Relaxed structures from a DFT study of the etch step (*N)3Si(NH2) + HF(g) → (*N)3SiF + NH3(g) (HF replacing NH2, with a neighbouring group of the surface as the proton's relay) on β-Si3N4(10-10) with 4.5 NH2 and 4.5 NH per nm²

They can include metastable forms, forms that only their symmetry keeps from distorting, and reference structures, such as a clean host or a free molecule. Many lattices were held, and may come from another functional. Learned potentials proposed many of the starting structures, and made any amorphous part.

A slab (1 F, 31 H, 54 N and 36 Si atoms), relaxed in r2SCAN+rVV10 with the first 48 atoms held:
122
Lattice="11.5584 0 0 -1.5723 11.451 0 0 0 25" pbc="T T F"
H 10.957 0.417 6
H 8.768 2.325 6
H 6.58 4.234 6
H 4.391 6.142 6
H 2.203 8.051 6
H 0.014 9.96 6
H 4.838 0.961 7.159
H 2.649 2.869 7.159
H 0.461 4.778 7.159
H 9.831 6.686 7.159
H 7.642 8.595 7.159
H 5.454 10.504 7.159
Si 10.872 0.317 7.477
Si 8.683 2.225 7.477
Si 6.495 4.134 7.477
Si 4.306 6.042 7.477
Si 2.118 7.951 7.477
Si -0.071 9.859 7.477
N 5.232 0.477 7.955
N 9.247 0.663 7.975
N 3.044 2.386 7.955
N 7.058 2.571 7.975
N 0.855 4.294 7.955
N 4.87 4.48 7.975
N 10.225 6.203 7.955
N 2.681 6.388 7.975
N 8.037 8.111 7.955
N 0.493 8.297 7.975
N 5.848 10.02 7.955
N 9.863 10.205 7.975
N 0.355 1.511 8.179
N 9.725 3.42 8.179
N 7.536 5.328 8.179
N 5.348 7.237 8.179
N 3.159 9.145 8.179
N 0.971 11.054 8.179
Si 1.998 1.187 8.629
Si -0.191 3.095 8.629
Si 9.18 5.003 8.629
Si 6.991 6.912 8.629
Si 4.803 8.82 8.629
Si 2.614 10.729 8.629
Si 6.138 1.516 8.997
Si 3.95 3.425 8.997
Si 1.761 5.333 8.997
Si -0.427 7.242 8.997
Si 8.943 9.15 8.997
Si 6.754 11.059 8.997
N 7.249 0.594 9.944
N 2.872 4.41 9.949
N 0.685 6.325 9.941
N 7.874 10.138 9.941
N 5.07 2.507 9.955
N 10.062 8.243 9.953
N 2.103 1.272 10.348
N -0.077 3.191 10.354
N 9.298 5.09 10.361
N 7.107 7.002 10.358
N 4.926 8.922 10.358
N 2.732 10.822 10.351
Si 3.245 0.37 11.295
Si 1.042 2.268 11.297
Si 10.415 4.172 11.312
Si 8.226 6.085 11.308
Si 6.039 7.997 11.312
Si 3.854 9.908 11.309
Si 7.377 0.73 11.667
Si 5.186 2.632 11.69
Si 2.996 4.522 11.677
Si 0.806 6.441 11.662
Si 10.181 8.36 11.684
Si 8.001 10.266 11.664
N 9.022 0.394 12.088
N 2.436 6.104 12.136
N 6.832 2.305 12.172
N 4.63 4.212 12.169
N 0.261 8.012 12.152
N 9.637 9.938 12.195
N 0.12 1.234 12.331
N 4.141 1.427 12.289
N 1.94 3.327 12.308
N -0.239 5.241 12.318
N 9.148 7.14 12.311
N 6.982 9.044 12.288
N 0.761 10.772 12.333
N 4.773 10.969 12.278
N 9.527 3.147 12.401
N 7.324 5.051 12.363
N 5.126 6.967 12.373
N 2.947 8.871 12.375
Si 10.054 1.559 12.828
Si 3.487 7.287 12.823
Si 1.303 9.214 12.821
Si -0.85 11.152 12.819
Si 7.89 3.487 12.86
Si 5.699 5.392 12.853
H 0.186 4.737 13.089
H 9.564 6.648 13.094
H 2.162 2.944 13.225
H 7.28 8.635 13.163
H 3.87 1.446 13.27
H 4.605 10.951 13.274
N 9.902 1.31 14.545
N 3.309 7.002 14.52
N 1.038 9.149 14.534
N 7.862 3.331 14.587
N 5.662 5.181 14.569
N -0.787 11.32 14.565
H 9.428 0.429 14.73
H 1.849 0.822 14.74
F 2.607 1.544 14.796
H 2.504 6.488 14.841
H -0.03 0.363 14.944
H 9.282 2.016 14.947
H 6.927 3.472 14.963
H 8.462 4.014 15.042
H 4.771 5.481 14.955
H 1.106 8.233 14.952
H 6.393 5.693 15.053
H 1.587 9.801 15.085
H -0.567 10.462 15.061
H 3.61 7.68 15.205

A slab (1 F, 31 H, 54 N and 36 Si atoms), relaxed in r2SCAN+rVV10 with the first 48 atoms held:
122
Lattice="11.5584 0 0 -1.5723 11.451 0 0 0 25" pbc="T T F"
H 10.957 0.417 6
H 8.768 2.325 6
H 6.58 4.234 6
H 4.391 6.142 6
H 2.203 8.051 6
H 0.014 9.96 6
H 4.838 0.961 7.159
H 2.649 2.869 7.159
H 0.461 4.778 7.159
H 9.831 6.686 7.159
H 7.642 8.595 7.159
H 5.454 10.504 7.159
Si 10.872 0.317 7.477
Si 8.683 2.225 7.477
Si 6.495 4.134 7.477
Si 4.306 6.042 7.477
Si 2.118 7.951 7.477
Si -0.071 9.859 7.477
N 5.232 0.477 7.955
N 9.247 0.663 7.975
N 3.044 2.386 7.955
N 7.058 2.571 7.975
N 0.855 4.294 7.955
N 4.87 4.48 7.975
N 10.225 6.203 7.955
N 2.681 6.388 7.975
N 8.037 8.111 7.955
N 0.493 8.297 7.975
N 5.848 10.02 7.955
N 9.863 10.205 7.975
N 0.355 1.511 8.179
N 9.725 3.42 8.179
N 7.536 5.328 8.179
N 5.348 7.237 8.179
N 3.159 9.145 8.179
N 0.971 11.054 8.179
Si 1.998 1.187 8.629
Si -0.191 3.095 8.629
Si 9.18 5.003 8.629
Si 6.991 6.912 8.629
Si 4.803 8.82 8.629
Si 2.614 10.729 8.629
Si 6.138 1.516 8.997
Si 3.95 3.425 8.997
Si 1.761 5.333 8.997
Si -0.427 7.242 8.997
Si 8.943 9.15 8.997
Si 6.754 11.059 8.997
N 7.251 0.594 9.946
N 0.687 6.327 9.941
N 10.059 8.24 9.948
N 5.062 2.502 9.951
N 2.873 4.412 9.952
N 7.873 10.146 9.951
N 2.11 1.264 10.349
N -0.066 3.191 10.351
N 9.306 5.098 10.356
N 7.112 6.999 10.357
N 4.925 8.909 10.357
N 2.739 10.82 10.353
Si 3.248 0.362 11.301
Si 1.054 2.267 11.295
Si 10.417 4.169 11.302
Si 8.228 6.077 11.307
Si 6.043 7.989 11.31
Si 3.859 9.901 11.307
Si 7.374 0.729 11.673
Si 5.18 2.632 11.683
Si 2.994 4.524 11.683
Si 0.802 6.437 11.662
Si 10.172 8.356 11.675
Si 7.99 10.27 11.682
N 6.822 2.306 12.138
N 2.432 6.107 12.146
N 0.251 8.01 12.144
N 9.008 0.395 12.155
N 4.629 4.212 12.168
N 9.63 9.932 12.18
N 0.139 1.223 12.326
N 4.131 1.433 12.29
N 1.934 3.333 12.309
N -0.242 5.236 12.319
N 9.144 7.137 12.311
N 6.969 9.042 12.295
N 0.773 10.756 12.345
N 4.771 10.964 12.278
N 9.521 3.13 12.354
N 7.334 5.036 12.362
N 5.14 6.953 12.373
N 2.958 8.862 12.378
Si 10.083 1.562 12.831
Si 7.894 3.461 12.838
Si 3.505 7.275 12.826
Si 1.315 9.19 12.814
Si -0.849 11.131 12.808
Si 5.711 5.377 12.855
H 0.214 4.712 13.06
H 9.564 6.639 13.088
H 2.135 2.952 13.233
H 7.268 8.636 13.171
H 3.891 1.44 13.276
H 4.803 10.766 13.267
N 10.075 1.343 14.548
N 7.848 3.199 14.546
N 3.4 6.975 14.527
N 1.08 9.028 14.529
N 5.701 5.148 14.568
N -0.773 11.189 14.561
H 1.651 0.857 14.764
F 2.287 1.7 14.807
H 0.812 8.107 14.846
H 9.159 1.549 14.939
H 6.936 3.426 14.935
H 2.509 6.677 14.893
H -0.32 10.351 14.931
H 10.756 1.926 15.028
H 4.816 5.43 14.979
H 6.447 5.641 15.048
H 9.872 11.367 14.978
H 8.547 3.719 15.066
H 1.802 9.395 15.137
H 3.847 7.611 15.175

A slab (1 F, 28 H, 53 N and 36 Si atoms), relaxed in r2SCAN+rVV10 with the first 48 atoms held:
118
Lattice="11.5584 0 0 -1.5723 11.451 0 0 0 25" pbc="T T F"
H 10.957 0.417 6
H 8.768 2.325 6
H 6.58 4.234 6
H 4.391 6.142 6
H 2.203 8.051 6
H 0.014 9.96 6
H 4.838 0.961 7.159
H 2.649 2.869 7.159
H 0.461 4.778 7.159
H 9.831 6.686 7.159
H 7.642 8.595 7.159
H 5.454 10.504 7.159
Si 10.872 0.317 7.477
Si 8.683 2.225 7.477
Si 6.495 4.134 7.477
Si 4.306 6.042 7.477
Si 2.118 7.951 7.477
Si -0.071 9.859 7.477
N 5.232 0.477 7.955
N 9.247 0.663 7.975
N 3.044 2.386 7.955
N 7.058 2.571 7.975
N 0.855 4.294 7.955
N 4.87 4.48 7.975
N 10.225 6.203 7.955
N 2.681 6.388 7.975
N 8.037 8.111 7.955
N 0.493 8.297 7.975
N 5.848 10.02 7.955
N 9.863 10.205 7.975
N 0.355 1.511 8.179
N 9.725 3.42 8.179
N 7.536 5.328 8.179
N 5.348 7.237 8.179
N 3.159 9.145 8.179
N 0.971 11.054 8.179
Si 1.998 1.187 8.629
Si -0.191 3.095 8.629
Si 9.18 5.003 8.629
Si 6.991 6.912 8.629
Si 4.803 8.82 8.629
Si 2.614 10.729 8.629
Si 6.138 1.516 8.997
Si 3.95 3.425 8.997
Si 1.761 5.333 8.997
Si -0.427 7.242 8.997
Si 8.943 9.15 8.997
Si 6.754 11.059 8.997
N 7.248 0.598 9.944
N 5.061 2.508 9.946
N 2.872 4.415 9.945
N 0.684 6.324 9.942
N 10.057 8.235 9.947
N 7.869 10.143 9.946
N 2.124 1.27 10.355
N -0.068 3.173 10.358
N 9.303 5.082 10.359
N 7.113 6.989 10.36
N 4.937 8.905 10.355
N 2.745 10.817 10.354
Si 3.246 0.355 11.303
Si 1.046 2.246 11.31
Si 10.413 4.152 11.31
Si 8.229 6.066 11.312
Si 6.046 7.981 11.312
Si 3.868 9.897 11.297
Si 7.372 0.726 11.671
Si 5.184 2.635 11.673
Si 2.992 4.53 11.671
Si 0.797 6.431 11.665
Si 10.167 8.362 11.675
Si 7.995 10.269 11.676
N 9.002 0.391 12.141
N 6.816 2.301 12.143
N 4.627 4.211 12.148
N 2.429 6.103 12.142
N 0.249 8.009 12.146
N 9.63 9.937 12.161
N 4.14 1.425 12.3
N 1.946 3.324 12.307
N -0.242 5.227 12.312
N 9.139 7.139 12.307
N 2.956 8.838 12.326
N 6.955 9.05 12.306
N 0.773 10.749 12.343
N 4.761 10.961 12.303
N 0.15 1.204 12.359
N 9.522 3.114 12.371
N 7.335 5.029 12.375
N 5.139 6.945 12.375
Si 1.334 9.191 12.744
Si 10.086 1.539 12.849
Si 3.503 7.268 12.825
Si 7.896 3.452 12.852
Si 5.705 5.368 12.854
Si -0.845 11.107 12.881
H 2.294 2.88 13.149
H 0.175 4.739 13.097
H 9.525 6.675 13.121
H 7.327 8.598 13.133
H 5.115 10.523 13.145
H 4.441 1.018 13.177
F 1.273 9.05 14.356
N 10.066 1.261 14.546
N 3.375 7.042 14.535
N 7.846 3.187 14.557
N 5.65 5.133 14.565
N -0.762 11.029 14.587
H 2.425 7.033 14.885
H 9.18 1.494 14.983
H 6.94 3.417 14.957
H 4.752 5.417 14.952
H -0.102 10.389 15.001
H 10.828 1.678 15.066
H 8.562 3.679 15.081
H 6.378 5.628 15.069
H 3.901 7.7 15.1
H 9.922 11.066 15.092

A slab (1 F, 28 H, 53 N and 36 Si atoms), relaxed in r2SCAN+rVV10 with the first 48 atoms held:
118
Lattice="11.5584 0 0 -1.5723 11.451 0 0 0 25" pbc="T T F"
H 10.957 0.417 6
H 8.768 2.325 6
H 6.58 4.234 6
H 4.391 6.142 6
H 2.203 8.051 6
H 0.014 9.96 6
H 4.838 0.961 7.159
H 2.649 2.869 7.159
H 0.461 4.778 7.159
H 9.831 6.686 7.159
H 7.642 8.595 7.159
H 5.454 10.504 7.159
Si 10.872 0.317 7.477
Si 8.683 2.225 7.477
Si 6.495 4.134 7.477
Si 4.306 6.042 7.477
Si 2.118 7.951 7.477
Si -0.071 9.859 7.477
N 5.232 0.477 7.955
N 9.247 0.663 7.975
N 3.044 2.386 7.955
N 7.058 2.571 7.975
N 0.855 4.294 7.955
N 4.87 4.48 7.975
N 10.225 6.203 7.955
N 2.681 6.388 7.975
N 8.037 8.111 7.955
N 0.493 8.297 7.975
N 5.848 10.02 7.955
N 9.863 10.205 7.975
N 0.355 1.511 8.179
N 9.725 3.42 8.179
N 7.536 5.328 8.179
N 5.348 7.237 8.179
N 3.159 9.145 8.179
N 0.971 11.054 8.179
Si 1.998 1.187 8.629
Si -0.191 3.095 8.629
Si 9.18 5.003 8.629
Si 6.991 6.912 8.629
Si 4.803 8.82 8.629
Si 2.614 10.729 8.629
Si 6.138 1.516 8.997
Si 3.95 3.425 8.997
Si 1.761 5.333 8.997
Si -0.427 7.242 8.997
Si 8.943 9.15 8.997
Si 6.754 11.059 8.997
N 7.253 0.6 9.948
N 5.06 2.508 9.945
N 2.872 4.414 9.944
N 0.683 6.324 9.944
N 10.057 8.233 9.945
N 7.869 10.143 9.946
N 2.124 1.272 10.355
N -0.071 3.168 10.359
N 9.301 5.082 10.358
N 7.112 6.992 10.36
N 4.934 8.906 10.355
N 2.747 10.819 10.353
Si 3.248 0.361 11.298
Si 1.044 2.244 11.314
Si 10.408 4.148 11.309
Si 8.222 6.061 11.309
Si 6.04 7.979 11.312
Si 3.868 9.9 11.299
Si 7.384 0.73 11.678
Si 5.184 2.635 11.673
Si 2.991 4.529 11.67
Si 0.797 6.429 11.668
Si 10.163 8.342 11.67
Si 7.982 10.272 11.675
N 6.813 2.301 12.145
N 4.623 4.21 12.149
N 2.428 6.103 12.143
N 9.614 9.912 12.149
N 9.017 0.395 12.16
N 0.246 8.008 12.155
N 4.142 1.422 12.305
N 1.944 3.325 12.301
N -0.249 5.228 12.308
N 9.133 7.128 12.315
N 2.952 8.844 12.332
N 6.949 9.048 12.306
N 0.769 10.757 12.338
N 4.766 10.963 12.303
N 0.161 1.195 12.375
N 9.512 3.114 12.361
N 7.324 5.026 12.365
N 5.132 6.946 12.373
Si 3.498 7.272 12.826
Si 1.329 9.197 12.759
Si -0.867 11.076 12.83
Si 10.096 1.568 12.896
Si 7.892 3.454 12.853
Si 5.701 5.368 12.854
H 4.496 0.982 13.145
H 0.124 4.762 13.129
H 9.562 6.627 13.086
H 7.331 8.587 13.124
H 5.111 10.526 13.149
H 2.252 2.917 13.175
F 1.27 9.073 14.366
N 3.363 7.039 14.534
N -0.972 10.844 14.539
N 10.149 1.524 14.6
N 7.852 3.202 14.552
N 5.652 5.142 14.565
H -1.312 9.939 14.834
H 2.411 6.965 14.873
H 10.752 0.796 14.974
H 6.966 3.451 14.98
H 4.763 5.448 14.956
H 9.26 1.583 15.078
H 8.617 3.611 15.075
H 6.396 5.622 15.06
H 3.841 7.723 15.111
H -0.15 11.073 15.083

A slab (1 F, 28 H, 53 N and 36 Si atoms), relaxed in r2SCAN+rVV10 with the first 48 atoms held:
118
Lattice="11.5584 0 0 -1.5723 11.451 0 0 0 25" pbc="T T F"
H 10.957 0.417 6
H 8.768 2.325 6
H 6.58 4.234 6
H 4.391 6.142 6
H 2.203 8.051 6
H 0.014 9.96 6
H 4.838 0.961 7.159
H 2.649 2.869 7.159
H 0.461 4.778 7.159
H 9.831 6.686 7.159
H 7.642 8.595 7.159
H 5.454 10.504 7.159
Si 10.872 0.317 7.477
Si 8.683 2.225 7.477
Si 6.495 4.134 7.477
Si 4.306 6.042 7.477
Si 2.118 7.951 7.477
Si -0.071 9.859 7.477
N 5.232 0.477 7.955
N 9.247 0.663 7.975
N 3.044 2.386 7.955
N 7.058 2.571 7.975
N 0.855 4.294 7.955
N 4.87 4.48 7.975
N 10.225 6.203 7.955
N 2.681 6.388 7.975
N 8.037 8.111 7.955
N 0.493 8.297 7.975
N 5.848 10.02 7.955
N 9.863 10.205 7.975
N 0.355 1.511 8.179
N 9.725 3.42 8.179
N 7.536 5.328 8.179
N 5.348 7.237 8.179
N 3.159 9.145 8.179
N 0.971 11.054 8.179
Si 1.998 1.187 8.629
Si -0.191 3.095 8.629
Si 9.18 5.003 8.629
Si 6.991 6.912 8.629
Si 4.803 8.82 8.629
Si 2.614 10.729 8.629
Si 6.138 1.516 8.997
Si 3.95 3.425 8.997
Si 1.761 5.333 8.997
Si -0.427 7.242 8.997
Si 8.943 9.15 8.997
Si 6.754 11.059 8.997
N 7.249 0.596 9.942
N 5.061 2.509 9.944
N 2.877 4.417 9.949
N 0.684 6.323 9.944
N 10.056 8.233 9.948
N 7.869 10.142 9.949
N 2.124 1.273 10.354
N -0.071 3.174 10.359
N 9.302 5.083 10.357
N 7.108 6.986 10.36
N 4.936 8.908 10.352
N 2.746 10.823 10.353
Si 3.242 0.356 11.3
Si 1.044 2.249 11.309
Si 10.408 4.154 11.31
Si 8.225 6.062 11.311
Si 6.039 7.978 11.31
Si 3.863 9.896 11.293
Si 7.369 0.711 11.667
Si 5.177 2.637 11.67
Si 3.002 4.528 11.68
Si 0.793 6.425 11.669
Si 10.163 8.356 11.678
Si 7.992 10.264 11.681
N 6.805 2.28 12.135
N 8.998 0.387 12.152
N 4.64 4.211 12.168
N 2.423 6.095 12.152
N 0.244 8.004 12.152
N 9.627 9.932 12.165
N 4.139 1.421 12.303
N 1.954 3.317 12.307
N -0.244 5.22 12.312
N 9.129 7.138 12.298
N 2.944 8.837 12.312
N 6.943 9.05 12.306
N 0.765 10.748 12.334
N 4.755 10.953 12.313
N 0.143 1.204 12.351
N 9.507 3.117 12.368
N 7.332 5.016 12.366
N 5.12 6.948 12.359
Si 1.327 9.191 12.74
Si 10.082 1.545 12.85
Si 7.873 3.441 12.821
Si 3.491 7.272 12.819
Si 5.715 5.4 12.883
Si -0.85 11.107 12.875
H 4.496 0.967 13.136
H 2.306 2.863 13.142
H 0.161 4.74 13.108
H 5.175 10.463 13.096
H 9.431 6.732 13.175
H 7.277 8.615 13.159
F 1.271 9.068 14.353
N 7.739 3.132 14.516
N 3.353 7.082 14.532
N 10.093 1.297 14.552
N 5.732 5.446 14.591
N -0.767 11.035 14.582
H 6.894 2.712 14.872
H 2.403 6.973 14.865
H 9.243 1.602 15.011
H 10.903 1.673 15.032
H 4.862 5.749 15.017
H -0.11 10.389 14.991
H 6.17 4.69 15.091
H 3.793 7.806 15.09
H 9.915 11.06 15.085
H 8.18 3.733 15.198

A slab (1 F, 28 H, 53 N and 36 Si atoms), relaxed in r2SCAN+rVV10 with the first 48 atoms held:
118
Lattice="11.5584 0 0 -1.5723 11.451 0 0 0 25" pbc="T T F"
H 10.957 0.417 6
H 8.768 2.325 6
H 6.58 4.234 6
H 4.391 6.142 6
H 2.203 8.051 6
H 0.014 9.96 6
H 4.838 0.961 7.159
H 2.649 2.869 7.159
H 0.461 4.778 7.159
H 9.831 6.686 7.159
H 7.642 8.595 7.159
H 5.454 10.504 7.159
Si 10.872 0.317 7.477
Si 8.683 2.225 7.477
Si 6.495 4.134 7.477
Si 4.306 6.042 7.477
Si 2.118 7.951 7.477
Si -0.071 9.859 7.477
N 5.232 0.477 7.955
N 9.247 0.663 7.975
N 3.044 2.386 7.955
N 7.058 2.571 7.975
N 0.855 4.294 7.955
N 4.87 4.48 7.975
N 10.225 6.203 7.955
N 2.681 6.388 7.975
N 8.037 8.111 7.955
N 0.493 8.297 7.975
N 5.848 10.02 7.955
N 9.863 10.205 7.975
N 0.355 1.511 8.179
N 9.725 3.42 8.179
N 7.536 5.328 8.179
N 5.348 7.237 8.179
N 3.159 9.145 8.179
N 0.971 11.054 8.179
Si 1.998 1.187 8.629
Si -0.191 3.095 8.629
Si 9.18 5.003 8.629
Si 6.991 6.912 8.629
Si 4.803 8.82 8.629
Si 2.614 10.729 8.629
Si 6.138 1.516 8.997
Si 3.95 3.425 8.997
Si 1.761 5.333 8.997
Si -0.427 7.242 8.997
Si 8.943 9.15 8.997
Si 6.754 11.059 8.997
N 7.253 0.6 9.947
N 5.06 2.508 9.945
N 2.871 4.414 9.944
N 0.683 6.323 9.944
N 10.056 8.232 9.944
N 7.869 10.143 9.946
N 2.124 1.273 10.355
N -0.072 3.167 10.36
N 9.3 5.081 10.358
N 7.111 6.991 10.36
N 4.934 8.906 10.355
N 2.748 10.821 10.353
Si 3.248 0.361 11.297
Si 1.044 2.244 11.314
Si 10.408 4.148 11.311
Si 8.221 6.06 11.309
Si 6.041 7.979 11.312
Si 3.868 9.901 11.299
Si 7.385 0.73 11.678
Si 5.184 2.635 11.673
Si 2.991 4.53 11.67
Si 0.797 6.429 11.668
Si 10.163 8.341 11.669
Si 7.983 10.272 11.675
N 6.813 2.301 12.145
N 4.623 4.21 12.148
N 2.428 6.104 12.144
N 9.019 0.396 12.158
N 0.246 8.007 12.154
N 9.616 9.911 12.15
N 4.143 1.421 12.305
N 1.946 3.325 12.3
N -0.248 5.227 12.308
N 9.132 7.128 12.313
N 2.95 8.845 12.329
N 6.949 9.048 12.306
N 0.767 10.756 12.332
N 4.767 10.963 12.304
N 0.161 1.196 12.377
N 9.512 3.115 12.365
N 7.323 5.027 12.366
N 5.132 6.946 12.373
Si 3.498 7.273 12.826
Si 1.328 9.197 12.755
Si -0.868 11.077 12.83
Si 10.095 1.568 12.898
Si 7.891 3.455 12.855
Si 5.7 5.368 12.853
H 4.507 0.973 13.138
H 0.121 4.765 13.131
H 9.554 6.631 13.091
H 7.331 8.588 13.124
H 5.121 10.52 13.143
H 2.255 2.916 13.173
F 1.264 9.072 14.362
N 3.367 7.048 14.536
N -0.979 10.854 14.54
N 10.139 1.521 14.603
N 7.848 3.205 14.554
N 5.647 5.142 14.564
H -1.212 9.915 14.836
H 2.416 7.017 14.883
H 10.718 0.772 14.974
H 6.959 3.452 14.978
H 4.754 5.438 14.954
H 9.247 1.594 15.072
H 8.608 3.623 15.077
H 6.385 5.627 15.063
H 3.877 7.716 15.104
H -0.19 11.172 15.088

A slab (1 F, 28 H, 53 N and 36 Si atoms), relaxed in r2SCAN+rVV10 with the first 48 atoms held:
118
Lattice="11.5584 0 0 -1.5723 11.451 0 0 0 25" pbc="T T F"
H 10.957 0.417 6
H 8.768 2.325 6
H 6.58 4.234 6
H 4.391 6.142 6
H 2.203 8.051 6
H 0.014 9.96 6
H 4.838 0.961 7.159
H 2.649 2.869 7.159
H 0.461 4.778 7.159
H 9.831 6.686 7.159
H 7.642 8.595 7.159
H 5.454 10.504 7.159
Si 10.872 0.317 7.477
Si 8.683 2.225 7.477
Si 6.495 4.134 7.477
Si 4.306 6.042 7.477
Si 2.118 7.951 7.477
Si -0.071 9.859 7.477
N 5.232 0.477 7.955
N 9.247 0.663 7.975
N 3.044 2.386 7.955
N 7.058 2.571 7.975
N 0.855 4.294 7.955
N 4.87 4.48 7.975
N 10.225 6.203 7.955
N 2.681 6.388 7.975
N 8.037 8.111 7.955
N 0.493 8.297 7.975
N 5.848 10.02 7.955
N 9.863 10.205 7.975
N 0.355 1.511 8.179
N 9.725 3.42 8.179
N 7.536 5.328 8.179
N 5.348 7.237 8.179
N 3.159 9.145 8.179
N 0.971 11.054 8.179
Si 1.998 1.187 8.629
Si -0.191 3.095 8.629
Si 9.18 5.003 8.629
Si 6.991 6.912 8.629
Si 4.803 8.82 8.629
Si 2.614 10.729 8.629
Si 6.138 1.516 8.997
Si 3.95 3.425 8.997
Si 1.761 5.333 8.997
Si -0.427 7.242 8.997
Si 8.943 9.15 8.997
Si 6.754 11.059 8.997
N 7.249 0.599 9.945
N 5.061 2.508 9.946
N 2.873 4.415 9.945
N 0.684 6.324 9.942
N 10.058 8.236 9.947
N 7.87 10.143 9.948
N 2.124 1.27 10.355
N -0.068 3.175 10.358
N 9.303 5.084 10.358
N 7.113 6.991 10.359
N 4.936 8.907 10.354
N 2.746 10.819 10.354
Si 3.244 0.355 11.302
Si 1.044 2.246 11.309
Si 10.412 4.152 11.309
Si 8.228 6.067 11.311
Si 6.044 7.981 11.31
Si 3.867 9.898 11.297
Si 7.371 0.725 11.674
Si 5.182 2.634 11.674
Si 2.991 4.528 11.672
Si 0.796 6.43 11.666
Si 10.166 8.361 11.676
Si 7.993 10.267 11.679
N 9 0.389 12.149
N 6.813 2.3 12.148
N 2.427 6.101 12.143
N 0.248 8.007 12.149
N 4.625 4.209 12.152
N 9.628 9.935 12.163
N 4.136 1.425 12.301
N 1.944 3.323 12.308
N -0.245 5.226 12.311
N 9.137 7.138 12.308
N 2.954 8.838 12.326
N 6.952 9.048 12.306
N 0.771 10.748 12.34
N 4.757 10.961 12.303
N 0.147 1.203 12.355
N 9.519 3.114 12.367
N 7.332 5.029 12.371
N 5.135 6.945 12.371
Si 1.332 9.191 12.745
Si 10.085 1.542 12.85
Si 7.894 3.453 12.85
Si 3.5 7.268 12.823
Si 5.704 5.369 12.853
Si -0.846 11.107 12.879
H 2.295 2.874 13.146
H 0.165 4.741 13.101
H 9.525 6.674 13.122
H 7.316 8.594 13.136
H 4.429 1.024 13.183
H 5.099 10.529 13.153
F 1.27 9.054 14.356
N 10.073 1.281 14.549
N 3.37 7.041 14.533
N 7.847 3.197 14.557
N 5.652 5.142 14.565
N -0.764 11.035 14.584
H 2.418 6.997 14.877
H 9.19 1.524 14.987
H 6.939 3.425 14.955
H 4.759 5.44 14.953
H -0.112 10.39 15.002
H 10.841 1.7 15.06
H 8.558 3.699 15.077
H 6.388 5.632 15.062
H 3.87 7.711 15.106
H 9.92 11.086 15.088
